Relaxed crystal structures

K2SrBe2H8 (R-3m), relaxed in r2SCAN+rVV10:
{"group": "R-3m", "cell": {"a": 5.122, "c": 20.868}, "sites": [["K", "6c", 0, 0, 0.2038], ["Sr", "3a", 0, 0, 0], ["Be", "6c", 0, 0, 0.4025], ["H", "6c", 0, 0, 0.333], ["H", "18h", 0.1538, 0.8462, 0.5743]]}

SrHF (F-43m), relaxed in r2SCAN+rVV10:
{"group": "F-43m", "cell": {"a": 5.786}, "sites": [["Sr", "4a", 0, 0, 0], ["H", "4c", 0.25, 0.25, 0.25], ["F", "4d", 0.75, 0.75, 0.75]]}

SrBeH4 (I41/amd), relaxed in r2SCAN+rVV10:
{"group": "I4_1/amd", "origin": 2, "cell": {"a": 4.565, "c": 12.071}, "sites": [["Sr", "4a", 0, 0.75, 0.125], ["Be", "4b", 0, 0.25, 0.375], ["H", "16h", 0, 0.0091, 0.6906]]}

SrMgBe2H8 (P-3), relaxed in r2SCAN+rVV10:
{"group": "P-3", "cell": {"a": 4.465, "c": 6.896}, "sites": [["Sr", "1a", 0, 0, 0], ["Mg", "1b", 0, 0, 0.5], ["Be", "2d", "1/3", "2/3", 0.2633], ["H", "2d", "1/3", "2/3", 0.0544], ["H", "6g", 0.2944, 0.3424, 0.3167]]}

SrMgHF3 (Cmc21), relaxed in r2SCAN:
{"group": "Cmc2_1", "cell": {"a": 3.907, "b": 14.441, "c": 5.643}, "sites": [["Sr", "4a", 0, 0.8421, 0.45], ["Mg", "4a", 0, 0.4161, 0.0017], ["F", "4a", 0, 0.3386, 0.7184], ["F", "4a", 0, 0.2989, 0.1931], ["F", "4a", 0, 0.4652, 0.338], ["H", "4a", 0, 0.9166, 0.0206]]}

SrMgH2F2 (Cmc21), relaxed in r2SCAN+rVV10:
{"group": "Cmc2_1", "cell": {"a": 3.935, "b": 14.057, "c": 5.578}, "sites": [["Sr", "4a", 0, 0.8435, 0.45], ["Mg", "4a", 0, 0.419, -0.002], ["F", "4a", 0, 0.3358, 0.7186], ["F", "4a", 0, 0.3006, 0.1959], ["H", "4a", 0, 0.4659, 0.3317], ["H", "4a", 0, 0.9216, 0.0218]]}

SrGeF4 (P4/nmm), relaxed in r2SCAN+rVV10:
{"group": "P4/nmm", "origin": 1, "cell": {"a": 4.139, "c": 9.845}, "sites": [["Sr", "2c", 0, 0.5, 0.1365], ["Ge", "2c", 0, 0.5, 0.6253], ["F", "2a", 0, 0, 0], ["F", "2c", 0, 0.5, 0.8144], ["F", "4f", 0, 0, 0.3205]]}

SrGe2OF4 (I4/mmm), relaxed in r2SCAN:
{"group": "I4/mmm", "cell": {"a": 4.382, "c": 12.637}, "sites": [["Sr", "2b", 0, 0, 0.5], ["Ge", "4e", 0, 0, 0.1443], ["O", "2a", 0, 0, 0], ["F", "8g", 0, 0.5, 0.116]]}

Na2SrBe2H8 (R-3m), relaxed in r2SCAN+rVV10:
{"group": "R-3m", "cell": {"a": 4.842, "c": 19.631}, "sites": [["Na", "6c", 0, 0, 0.2053], ["Sr", "3a", 0, 0, 0], ["Be", "6c", 0, 0, 0.4105], ["H", "6c", 0, 0, 0.3355], ["H", "18h", 0.1609, 0.8391, 0.5657]]}
